Relaxed crystal structures

HfBeB (P63/mmc), relaxed in r2SCAN:
{"group": "P6_3/mmc", "cell": {"a": 3.366, "c": 6.866}, "sites": [["Hf", "2a", 0, 0, 0], ["Be", "2c", "1/3", "2/3", 0.25], ["B", "2d", "1/3", "2/3", 0.75]]}

MoAlB (Cmcm), relaxed in r2SCAN:
{"group": "Cmcm", "cell": {"a": 3.204, "b": 13.965, "c": 3.098}, "sites": [["Mo", "4c", 0, 0.4107, 0.25], ["Al", "4c", 0, 0.1987, 0.25], ["B", "4c", 0, 0.0336, 0.25]]}

TiBeB (P63/mmc), relaxed in r2SCAN:
{"group": "P6_3/mmc", "cell": {"a": 3.293, "c": 6.178}, "sites": [["Ti", "2a", 0, 0, 0], ["Be", "2c", "1/3", "2/3", 0.25], ["B", "2d", "1/3", "2/3", 0.75]]}

ScBeB (P63/mmc), relaxed in r2SCAN:
{"group": "P6_3/mmc", "cell": {"a": 3.499, "c": 6.577}, "sites": [["Sc", "2a", 0, 0, 0], ["Be", "2c", "1/3", "2/3", 0.25], ["B", "2d", "1/3", "2/3", 0.75]]}

CrBeB (Cmcm), relaxed in r2SCAN:
{"group": "Cmcm", "cell": {"a": 2.886, "b": 12.46, "c": 2.844}, "sites": [["Cr", "4c", 0, 0.4094, 0.25], ["Be", "4c", 0, 0.2036, 0.25], ["B", "4c", 0, 0.0417, 0.25]]}

MnBeB (Cmcm), relaxed in r2SCAN:
{"group": "Cmcm", "cell": {"a": 2.803, "b": 12.228, "c": 2.781}, "sites": [["Mn", "4c", 0, 0.4077, 0.25], ["Be", "4c", 0, 0.2068, 0.25], ["B", "4c", 0, 0.0426, 0.25]]}

MnBeB (Pnma), relaxed in r2SCAN:
{"group": "Pnma", "cell": {"a": 5.144, "b": 3.057, "c": 6.071}, "sites": [["Mn", "4c", 0.0275, 0.25, 0.6793], ["Be", "4c", 0.147, 0.25, 0.0587], ["B", "4c", 0.7612, 0.25, 0.1273]]}

CrBeB (Pnma), relaxed in r2SCAN:
{"group": "Pnma", "cell": {"a": 5.208, "b": 2.981, "c": 6.174}, "sites": [["Cr", "4c", 0.0229, 0.25, 0.6767], ["Be", "4c", 0.1441, 0.25, 0.0584], ["B", "4c", 0.7633, 0.25, 0.1303]]}
